Relaxed surfaces of Pt5InGe (P4/mmm)

Miller indices refer to the conventional cell with roughly a = 4.0 Å, c = 7.2 Å. A slab's termination, or an adsorbate's site, needn't be the most stable one. Unless it was free, the lattice is the bulk crystal's, which may come from another functional.

A (001) slab (4 Ge, 4 In and 20 Pt atoms), relaxed in RPBE:
28
Lattice="5.7326 0 0 0 5.7326 0 0 0 28.919" pbc="T T F"
Ge 0 0 7.559
Pt 1.511 1.511 8.763
Pt 4.221 1.511 8.763
Pt 1.511 4.221 8.763
Pt 4.221 4.221 8.763
Pt 0 0 10.756
In 2.866 0 10.836
In 0 2.866 10.836
Pt 2.866 2.866 10.85
Pt 1.42 1.42 12.903
Pt 4.313 1.42 12.903
Pt 1.42 4.313 12.903
Pt 4.313 4.313 12.903
Ge 2.866 2.866 14.421
Ge 0 0 14.498
Pt 1.447 1.447 16.016
Pt 4.286 1.447 16.016
Pt 1.447 4.286 16.016
Pt 4.286 4.286 16.016
Pt 0 0 18.069
In 2.866 0 18.083
In 0 2.866 18.083
Pt 2.866 2.866 18.163
Pt 1.355 1.355 20.156
Pt 4.377 1.355 20.156
Pt 1.355 4.377 20.156
Pt 4.377 4.377 20.156
Ge 2.866 2.866 21.36

A (001) slab with H added as an adsorbate (8 Ge, 1 H, 8 In and 40 Pt atoms), relaxed in RPBE with the first 30 atoms held:
57
Lattice="5.7326 5.7326 0 -5.7326 5.7326 0 0 0 28.919" pbc="T T F"
Ge 0 0 6.309
Ge 0 5.733 6.309
Pt -1.511 1.511 7.513
Pt 1.511 1.511 7.513
Pt -4.221 4.221 7.513
Pt -1.511 4.221 7.513
Pt 1.511 4.221 7.513
Pt 4.221 4.221 7.513
Pt -1.511 7.244 7.513
Pt 1.511 7.244 7.513
Pt 0 0 9.506
Pt 0 5.733 9.506
Pt -2.866 2.866 9.6
In 0 2.866 9.586
Pt 2.866 2.866 9.6
In -2.866 5.733 9.586
In 2.866 5.733 9.586
In 0 8.599 9.586
Pt -1.42 1.42 11.653
Pt 1.42 1.42 11.653
Pt -4.313 4.313 11.653
Pt -1.42 4.313 11.653
Pt 1.42 4.313 11.653
Pt 4.313 4.313 11.653
Pt -1.42 7.152 11.653
Pt 1.42 7.152 11.653
Ge 0 0 13.248
Ge -2.866 2.866 13.171
Ge 2.866 2.866 13.171
Ge 0 5.733 13.248
Pt 1.445 1.445 14.763
Pt -4.288 4.288 14.763
Pt -1.447 4.287 14.763
Pt 1.448 4.285 14.771
Pt 4.286 4.289 14.765
Pt -1.447 7.179 14.763
Pt 1.448 7.18 14.771
Pt 4.286 7.176 14.765
In 0.011 2.865 16.837
In -2.868 5.733 16.828
Pt 0.006 5.733 16.82
Pt 5.708 5.733 16.819
In 0.011 8.601 16.837
Pt -2.842 2.857 16.902
In 2.867 5.733 16.865
Pt -2.842 8.609 16.902
Pt 1.357 1.361 18.88
Pt -1.371 4.365 18.889
Pt 1.354 4.364 18.914
Pt -1.371 7.1 18.889
Pt 1.354 7.101 18.914
Pt 1.357 10.104 18.88
Pt -1.386 1.397 18.974
Pt -1.386 10.068 18.974
H 4.684 5.733 19.971
Ge -2.903 2.905 20.173
Ge -2.903 8.56 20.173

A (001) slab with H added as an adsorbate (8 Ge, 1 H, 8 In and 40 Pt atoms), relaxed in RPBE with the first 30 atoms held:
57
Lattice="5.7326 5.7326 0 -5.7326 5.7326 0 0 0 28.919" pbc="T T F"
Ge 0 0 6.309
Ge 0 5.733 6.309
Pt -1.511 1.511 7.513
Pt 1.511 1.511 7.513
Pt -4.221 4.221 7.513
Pt -1.511 4.221 7.513
Pt 1.511 4.221 7.513
Pt 4.221 4.221 7.513
Pt -1.511 7.244 7.513
Pt 1.511 7.244 7.513
Pt 0 0 9.506
Pt 0 5.733 9.506
Pt -2.866 2.866 9.6
In 0 2.866 9.586
Pt 2.866 2.866 9.6
In -2.866 5.733 9.586
In 2.866 5.733 9.586
In 0 8.599 9.586
Pt -1.42 1.42 11.653
Pt 1.42 1.42 11.653
Pt -4.313 4.313 11.653
Pt -1.42 4.313 11.653
Pt 1.42 4.313 11.653
Pt 4.313 4.313 11.653
Pt -1.42 7.152 11.653
Pt 1.42 7.152 11.653
Ge 0 0 13.248
Ge -2.866 2.866 13.171
Ge 2.866 2.866 13.171
Ge 0 5.733 13.248
Pt -1.448 1.449 14.766
Pt 1.447 1.447 14.759
Pt -4.284 4.285 14.766
Pt -1.447 4.286 14.767
Pt 1.446 4.287 14.768
Pt 4.286 4.286 14.765
Pt -1.445 7.179 14.768
Pt 1.447 7.18 14.77
Pt 0.003 0.003 16.795
In 0.002 2.87 16.838
In -2.863 5.735 16.838
Pt 0.003 5.735 16.82
In 2.869 5.74 16.847
In 0.008 8.602 16.847
Pt -2.864 2.869 16.922
Pt 2.876 2.876 16.901
Pt -1.345 1.37 18.933
Pt 1.387 1.387 18.894
Pt 4.349 4.349 18.921
Pt -4.363 4.388 18.933
Pt -1.359 4.373 18.904
Pt 1.369 4.36 18.902
Pt -1.373 7.101 18.902
Pt 1.356 7.089 18.914
H 5.463 5.463 19.654
Ge -2.866 2.866 20.146
Ge 2.859 2.859 20.198

A (001) slab with H added as an adsorbate (8 Ge, 1 H, 8 In and 40 Pt atoms), relaxed in RPBE with the first 30 atoms held:
57
Lattice="5.7326 5.7326 0 -5.7326 5.7326 0 0 0 28.919" pbc="T T F"
Ge 0 0 6.309
Ge 0 5.733 6.309
Pt -1.511 1.511 7.513
Pt 1.511 1.511 7.513
Pt -4.221 4.221 7.513
Pt -1.511 4.221 7.513
Pt 1.511 4.221 7.513
Pt 4.221 4.221 7.513
Pt -1.511 7.244 7.513
Pt 1.511 7.244 7.513
Pt 0 0 9.506
Pt 0 5.733 9.506
Pt -2.866 2.866 9.6
In 0 2.866 9.586
Pt 2.866 2.866 9.6
In -2.866 5.733 9.586
In 2.866 5.733 9.586
In 0 8.599 9.586
Pt -1.42 1.42 11.653
Pt 1.42 1.42 11.653
Pt -4.313 4.313 11.653
Pt -1.42 4.313 11.653
Pt 1.42 4.313 11.653
Pt 4.313 4.313 11.653
Pt -1.42 7.152 11.653
Pt 1.42 7.152 11.653
Ge 0 0 13.248
Ge -2.866 2.866 13.171
Ge 2.866 2.866 13.171
Ge 0 5.733 13.248
Pt -1.446 1.446 14.767
Pt 1.446 1.446 14.764
Pt -4.286 4.286 14.767
Pt -1.446 4.286 14.767
Pt 1.446 4.287 14.764
Pt 4.287 4.287 14.764
Pt -1.446 7.179 14.764
Pt 1.446 7.179 14.767
Pt 0 0 16.825
In -0.005 2.866 16.84
In -2.866 5.728 16.84
Pt 0 5.733 16.825
In 2.866 5.737 16.84
In 0.005 8.599 16.84
Pt -2.866 2.866 16.914
Pt 2.866 2.866 16.891
Pt -1.333 1.333 18.912
Pt 1.399 1.399 18.907
Pt 1.399 4.333 18.907
Pt 4.333 4.333 18.907
Pt -4.4 4.4 18.912
Pt -1.333 4.4 18.912
Pt -1.399 7.132 18.907
Pt 1.333 7.065 18.912
Ge -2.866 2.866 20.045
Ge 2.866 2.866 20.262
H 2.866 2.866 21.82

A (001) slab with S added as an adsorbate (8 Ge, 8 In, 40 Pt and 1 S atoms), relaxed in RPBE with the first 30 atoms held:
57
Lattice="5.7326 5.7326 0 -5.7326 5.7326 0 0 0 28.919" pbc="T T F"
Ge 0 0 6.309
Ge 0 5.733 6.309
Pt -1.511 1.511 7.513
Pt 1.511 1.511 7.513
Pt -4.221 4.221 7.513
Pt -1.511 4.221 7.513
Pt 1.511 4.221 7.513
Pt 4.221 4.221 7.513
Pt -1.511 7.244 7.513
Pt 1.511 7.244 7.513
Pt 0 0 9.506
Pt 0 5.733 9.506
Pt -2.866 2.866 9.6
In 0 2.866 9.586
Pt 2.866 2.866 9.6
In -2.866 5.733 9.586
In 2.866 5.733 9.586
In 0 8.599 9.586
Pt -1.42 1.42 11.653
Pt 1.42 1.42 11.653
Pt -4.313 4.313 11.653
Pt -1.42 4.313 11.653
Pt 1.42 4.313 11.653
Pt 4.313 4.313 11.653
Pt -1.42 7.152 11.653
Pt 1.42 7.152 11.653
Ge 0 0 13.248
Ge -2.866 2.866 13.171
Ge 2.866 2.866 13.171
Ge 0 5.733 13.248
Pt -1.447 1.447 14.76
Pt 1.447 1.447 14.76
Pt -4.285 4.285 14.76
Pt -1.445 4.287 14.77
Pt 1.445 4.287 14.77
Pt 4.285 4.285 14.76
Pt -1.445 7.178 14.77
Pt 1.445 7.178 14.77
Pt 0 0 16.771
In 0 2.872 16.845
In -2.861 5.733 16.845
Pt 0 5.733 16.826
In 2.861 5.733 16.845
In 0 8.594 16.845
Pt -2.866 2.866 16.916
Pt 2.866 2.866 16.916
Pt -1.413 1.413 18.926
Pt 1.413 1.413 18.926
Pt -4.32 4.32 18.926
Pt 4.32 4.32 18.926
Pt -1.376 4.357 18.908
Pt 1.376 4.357 18.908
Pt -1.376 7.108 18.908
Pt 1.376 7.108 18.908
S 0 0 20.22
Ge -2.866 2.866 20.286
Ge 2.866 2.866 20.286
